Relaxed structures from a DFT study of the Al adatom on Al/Lu-terminated L12 Al3Lu(100)

They can include metastable forms and reference structures, such as a clean host or a free molecule. Learned potentials proposed many of the starting structures, and made any amorphous part.

The clean face (7 Al and 3 Lu atoms), relaxed in r2SCAN with the first 4 atoms held:
10
Lattice="4.1599 0 0 0 4.1599 0 0 0 23" pbc="T T F"
Lu 0 0 6.5
Al 2.08 2.08 6.5
Al 2.08 0 8.58
Al 0 2.08 8.58
Lu 0 0 10.691
Al 2.08 2.08 10.693
Al 2.08 0 12.813
Al 0 2.08 12.813
Al 2.08 2.08 14.723
Lu 0 0 14.968

A slab (56 Al and 24 Lu atoms), relaxed in r2SCAN with the first 32 atoms held:
80
Lattice="8.3198 -8.3198 0 8.3198 8.3198 0 0 0 23" pbc="T T F"
Al 6.24 -6.24 6.5
Lu 4.16 -4.16 6.5
Lu 8.32 -4.16 6.5
Al 2.08 -2.08 6.5
Al 6.24 -2.08 6.5
Al 10.4 -2.08 6.5
Lu 0 0 6.5
Lu 4.16 0 6.5
Lu 8.32 0 6.5
Lu 12.48 0 6.5
Al 2.08 2.08 6.5
Al 6.24 2.08 6.5
Al 10.4 2.08 6.5
Lu 4.16 4.16 6.5
Lu 8.32 4.16 6.5
Al 6.24 6.24 6.5
Al 8.32 -6.24 8.58
Al 6.24 -4.16 8.58
Al 10.4 -4.16 8.58
Al 4.16 -2.08 8.58
Al 8.32 -2.08 8.58
Al 12.48 -2.08 8.58
Al 2.08 0 8.58
Al 6.24 0 8.58
Al 10.4 0 8.58
Al 14.56 0 8.58
Al 4.16 2.08 8.58
Al 8.32 2.08 8.58
Al 12.48 2.08 8.58
Al 6.24 4.16 8.58
Al 10.4 4.16 8.58
Al 8.32 6.24 8.58
Al 6.24 -6.24 10.693
Lu 4.16 -4.16 10.691
Lu 8.32 -4.16 10.691
Al 2.08 -2.08 10.693
Al 6.24 -2.08 10.693
Al 10.4 -2.08 10.693
Lu 0 0 10.691
Lu 4.16 0 10.691
Lu 8.32 0 10.691
Lu 12.48 0 10.691
Al 2.08 2.08 10.693
Al 6.24 2.08 10.693
Al 10.4 2.08 10.693
Lu 4.16 4.16 10.691
Lu 8.32 4.16 10.691
Al 6.24 6.24 10.693
Al 8.32 -6.24 12.813
Al 6.24 -4.16 12.813
Al 10.4 -4.16 12.813
Al 4.16 -2.08 12.813
Al 8.32 -2.08 12.813
Al 12.48 -2.08 12.813
Al 2.08 0 12.813
Al 6.24 0 12.813
Al 10.4 0 12.813
Al 14.56 0 12.813
Al 4.16 2.08 12.813
Al 8.32 2.08 12.813
Al 12.48 2.08 12.813
Al 6.24 4.16 12.813
Al 10.4 4.16 12.813
Al 8.32 6.24 12.813
Al 6.24 -6.24 14.728
Al 2.08 -2.08 14.728
Al 6.24 -2.08 14.728
Al 10.4 -2.08 14.728
Al 2.08 2.08 14.728
Al 6.24 2.08 14.728
Al 10.4 2.08 14.728
Al 6.24 6.24 14.728
Lu 4.16 -4.16 14.973
Lu 8.32 -4.16 14.973
Lu 0 0 14.973
Lu 4.16 0 14.973
Lu 8.32 0 14.973
Lu 12.48 0 14.973
Lu 4.16 4.16 14.973
Lu 8.32 4.16 14.973

A slab (57 Al and 24 Lu atoms), relaxed in r2SCAN with the first 32 atoms held:
81
Lattice="8.3198 -8.3198 0 8.3198 8.3198 0 0 0 23" pbc="T T F"
Al 6.24 -6.24 6.5
Lu 4.16 -4.16 6.5
Lu 8.32 -4.16 6.5
Al 2.08 -2.08 6.5
Al 6.24 -2.08 6.5
Al 10.4 -2.08 6.5
Lu 0 0 6.5
Lu 4.16 0 6.5
Lu 8.32 0 6.5
Lu 12.48 0 6.5
Al 2.08 2.08 6.5
Al 6.24 2.08 6.5
Al 10.4 2.08 6.5
Lu 4.16 4.16 6.5
Lu 8.32 4.16 6.5
Al 6.24 6.24 6.5
Al 8.32 -6.24 8.58
Al 6.24 -4.16 8.58
Al 10.4 -4.16 8.58
Al 4.16 -2.08 8.58
Al 8.32 -2.08 8.58
Al 12.48 -2.08 8.58
Al 2.08 0 8.58
Al 6.24 0 8.58
Al 10.4 0 8.58
Al 14.56 0 8.58
Al 4.16 2.08 8.58
Al 8.32 2.08 8.58
Al 12.48 2.08 8.58
Al 6.24 4.16 8.58
Al 10.4 4.16 8.58
Al 8.32 6.24 8.58
Lu 4.16 -4.16 10.694
Lu 8.309 -4.15 10.676
Al 6.24 -2.08 10.704
Al 10.4 -2.075 10.686
Lu 4.17 -0.01 10.676
Lu 8.32 0 10.694
Lu 12.48 0 10.694
Al 2.08 2.08 10.713
Al 6.245 2.08 10.686
Al 10.4 2.08 10.7
Al 14.555 2.08 10.686
Lu 4.17 4.17 10.676
Lu 8.32 4.16 10.694
Al 6.24 6.24 10.704
Al 10.4 6.235 10.686
Lu 8.31 8.31 10.676
Al 8.215 -6.24 12.757
Al 6.249 -4.148 12.847
Al 10.4 -4.055 12.757
Al 4.172 -2.071 12.847
Al 8.308 -2.089 12.847
Al 12.492 -2.089 12.847
Al 2.08 -0.105 12.757
Al 6.231 -0.012 12.847
Al 10.4 -0.012 12.817
Al 14.569 -0.012 12.847
Al 4.265 2.08 12.757
Al 8.307 2.08 12.817
Al 12.492 2.08 12.817
Al 6.231 4.172 12.848
Al 10.4 4.172 12.817
Al 8.308 6.249 12.847
Al 2.08 2.08 14.276
Al 10.4 -2.064 14.749
Al 6.256 2.08 14.749
Al 10.4 2.08 14.71
Al 14.543 2.08 14.749
Al 10.4 6.224 14.749
Al 6.24 -2.08 14.785
Al 6.24 6.24 14.785
Lu 8.328 0.008 14.99
Lu 12.472 0.008 14.99
Lu 8.328 4.152 14.99
Lu 12.472 4.152 14.99
Lu 8.412 -4.252 15.054
Lu 0.092 0.092 15.054
Lu 4.068 0.092 15.054
Lu 4.068 4.068 15.054
Al 2.079 2.081 16.753

A slab (57 Al and 24 Lu atoms), relaxed in r2SCAN with the first 32 atoms held:
81
Lattice="8.3198 -8.3198 0 8.3198 8.3198 0 0 0 23" pbc="T T F"
Al 6.24 -6.24 6.5
Lu 4.16 -4.16 6.5
Lu 8.32 -4.16 6.5
Al 2.08 -2.08 6.5
Al 6.24 -2.08 6.5
Al 10.4 -2.08 6.5
Lu 0 0 6.5
Lu 4.16 0 6.5
Lu 8.32 0 6.5
Lu 12.48 0 6.5
Al 2.08 2.08 6.5
Al 6.24 2.08 6.5
Al 10.4 2.08 6.5
Lu 4.16 4.16 6.5
Lu 8.32 4.16 6.5
Al 6.24 6.24 6.5
Al 8.32 -6.24 8.58
Al 6.24 -4.16 8.58
Al 10.4 -4.16 8.58
Al 4.16 -2.08 8.58
Al 8.32 -2.08 8.58
Al 12.48 -2.08 8.58
Al 2.08 0 8.58
Al 6.24 0 8.58
Al 10.4 0 8.58
Al 14.56 0 8.58
Al 4.16 2.08 8.58
Al 8.32 2.08 8.58
Al 12.48 2.08 8.58
Al 6.24 4.16 8.58
Al 10.4 4.16 8.58
Al 8.32 6.24 8.58
Lu 8.316 -4.168 10.687
Lu 12.483 -4.152 10.687
Al 2.083 -2.079 10.694
Al 6.24 -2.087 10.694
Al 10.396 -2.079 10.694
Al 14.56 -2.076 10.69
Lu -0.002 0 10.7
Lu 4.17 0 10.684
Lu 8.31 0 10.684
Lu 12.481 0 10.7
Al 2.083 2.079 10.693
Al 6.24 2.087 10.694
Al 10.396 2.079 10.693
Al 14.56 2.076 10.691
Lu 8.316 4.168 10.687
Lu 12.483 4.152 10.687
Al 8.321 -6.247 12.824
Al 6.24 -4.189 12.818
Al 10.4 -4.16 12.805
Al 4.18 -2.092 12.806
Al 8.3 -2.092 12.806
Al 12.479 -2.073 12.824
Al 2.112 0 12.795
Al 6.24 0 12.811
Al 10.368 0 12.796
Al 14.56 -0.001 12.848
Al 4.18 2.092 12.806
Al 8.3 2.092 12.806
Al 12.478 2.073 12.824
Al 6.24 4.189 12.818
Al 10.4 4.16 12.805
Al 8.321 6.247 12.824
Al 2.135 -2.114 14.694
Al 6.24 -2.098 14.722
Al 10.345 -2.114 14.694
Al 2.135 2.113 14.694
Al 6.24 2.098 14.722
Al 10.345 2.113 14.695
Al 14.56 -2.013 14.828
Al 14.56 2.013 14.827
Lu 8.304 -4.194 14.984
Lu 12.496 -4.126 14.984
Lu 0.147 0 14.992
Lu 4.17 0 14.967
Lu 8.309 0 14.967
Lu 12.333 0 14.992
Lu 12.496 4.126 14.984
Lu 8.304 4.194 14.984
Al 14.56 0 16.824

A slab (57 Al and 24 Lu atoms), relaxed in r2SCAN with the first 32 atoms held:
81
Lattice="8.3198 -8.3198 0 8.3198 8.3198 0 0 0 23" pbc="T T F"
Al 6.24 -6.24 6.5
Lu 4.16 -4.16 6.5
Lu 8.32 -4.16 6.5
Al 2.08 -2.08 6.5
Al 6.24 -2.08 6.5
Al 10.4 -2.08 6.5
Lu 0 0 6.5
Lu 4.16 0 6.5
Lu 8.32 0 6.5
Lu 12.48 0 6.5
Al 2.08 2.08 6.5
Al 6.24 2.08 6.5
Al 10.4 2.08 6.5
Lu 4.16 4.16 6.5
Lu 8.32 4.16 6.5
Al 6.24 6.24 6.5
Al 8.32 -6.24 8.58
Al 6.24 -4.16 8.58
Al 10.4 -4.16 8.58
Al 4.16 -2.08 8.58
Al 8.32 -2.08 8.58
Al 12.48 -2.08 8.58
Al 2.08 0 8.58
Al 6.24 0 8.58
Al 10.4 0 8.58
Al 14.56 0 8.58
Al 4.16 2.08 8.58
Al 8.32 2.08 8.58
Al 12.48 2.08 8.58
Al 6.24 4.16 8.58
Al 10.4 4.16 8.58
Al 8.32 6.24 8.58
Al 6.247 -6.24 10.694
Lu 8.328 -4.163 10.687
Al 6.239 -2.083 10.693
Al 10.401 -2.077 10.693
Al 14.559 -2.076 10.693
Lu 0.008 0.004 10.687
Lu 4.16 0.001 10.7
Lu 8.312 0.004 10.687
Lu 12.48 0.01 10.684
Al 2.085 2.08 10.69
Al 6.235 2.08 10.69
Al 10.393 2.08 10.694
Lu 4.16 4.159 10.7
Lu 8.312 4.157 10.687
Lu 12.48 4.15 10.684
Al 10.401 6.237 10.693
Al 8.349 -6.24 12.819
Al 6.252 -4.18 12.806
Al 10.407 -4.159 12.824
Al 4.16 -2.111 12.796
Al 8.32 -2.08 12.805
Al 12.48 -2.048 12.796
Al 2.087 -0.001 12.824
Al 6.233 -0.001 12.824
Al 10.387 0.02 12.806
Al 14.572 0.02 12.806
Al 4.16 2.08 12.848
Al 8.291 2.08 12.819
Al 12.48 2.08 12.811
Al 10.388 4.14 12.806
Al 6.233 4.161 12.824
Al 8.32 6.24 12.805
Al 6.257 -6.24 14.723
Al 6.273 -2.134 14.695
Al 10.366 -2.026 14.695
Al 14.593 -2.025 14.695
Al 10.382 2.08 14.723
Al 10.367 6.186 14.695
Al 2.147 2.08 14.83
Al 6.174 2.08 14.826
Lu 8.353 -4.176 14.984
Lu 12.48 -4.014 14.993
Lu 4.16 -0.145 14.992
Lu 0.034 0.016 14.984
Lu 8.286 0.016 14.984
Lu 12.48 0.01 14.967
Lu 8.286 4.144 14.984
Lu 12.48 4.15 14.967
Al 4.159 2.082 16.826

A slab (57 Al and 24 Lu atoms), relaxed in r2SCAN with the first 32 atoms held:
81
Lattice="8.3198 -8.3198 0 8.3198 8.3198 0 0 0 23" pbc="T T F"
Al 6.24 -6.24 6.5
Lu 4.16 -4.16 6.5
Lu 8.32 -4.16 6.5
Al 2.08 -2.08 6.5
Al 6.24 -2.08 6.5
Al 10.4 -2.08 6.5
Lu 0 0 6.5
Lu 4.16 0 6.5
Lu 8.32 0 6.5
Lu 12.48 0 6.5
Al 2.08 2.08 6.5
Al 6.24 2.08 6.5
Al 10.4 2.08 6.5
Lu 4.16 4.16 6.5
Lu 8.32 4.16 6.5
Al 6.24 6.24 6.5
Al 8.32 -6.24 8.58
Al 6.24 -4.16 8.58
Al 10.4 -4.16 8.58
Al 4.16 -2.08 8.58
Al 8.32 -2.08 8.58
Al 12.48 -2.08 8.58
Al 2.08 0 8.58
Al 6.24 0 8.58
Al 10.4 0 8.58
Al 14.56 0 8.58
Al 4.16 2.08 8.58
Al 8.32 2.08 8.58
Al 12.48 2.08 8.58
Al 6.24 4.16 8.58
Al 10.4 4.16 8.58
Al 8.32 6.24 8.58
Lu 4.156 -4.152 10.687
Lu 8.323 -4.168 10.687
Al 2.08 -2.076 10.69
Al 6.243 -2.079 10.693
Al 10.4 -2.087 10.694
Al 14.556 -2.079 10.693
Lu 0.001 0 10.699
Lu 4.158 0 10.699
Lu 8.33 0 10.684
Lu 12.47 0 10.684
Al 2.08 2.075 10.69
Al 6.243 2.079 10.693
Al 10.4 2.087 10.693
Al 14.556 2.079 10.693
Lu 4.156 4.152 10.687
Lu 8.323 4.167 10.687
Al 8.319 -6.247 12.824
Al 6.24 -4.16 12.805
Al 10.4 -4.189 12.818
Al 4.161 -2.073 12.823
Al 8.34 -2.092 12.806
Al 12.46 -2.092 12.806
Al 2.08 0.001 12.848
Al 6.271 0 12.796
Al 10.4 0 12.811
Al 14.528 0 12.795
Al 4.161 2.073 12.824
Al 8.34 2.092 12.806
Al 12.46 2.092 12.806
Al 6.24 4.16 12.805
Al 10.4 4.189 12.818
Al 8.318 6.247 12.823
Al 6.295 -2.113 14.694
Al 10.4 -2.097 14.722
Al 14.505 -2.113 14.694
Al 6.294 2.113 14.695
Al 10.4 2.098 14.723
Al 14.506 2.114 14.695
Al 2.08 -2.014 14.825
Al 2.08 2.013 14.829
Lu 8.336 -4.194 14.984
Lu 4.144 -4.126 14.984
Lu 4.306 -0.001 14.992
Lu 8.33 0 14.967
Lu 12.47 0 14.967
Lu 16.494 -0.001 14.992
Lu 4.144 4.126 14.984
Lu 8.336 4.194 14.984
Al 2.08 -0.007 16.824
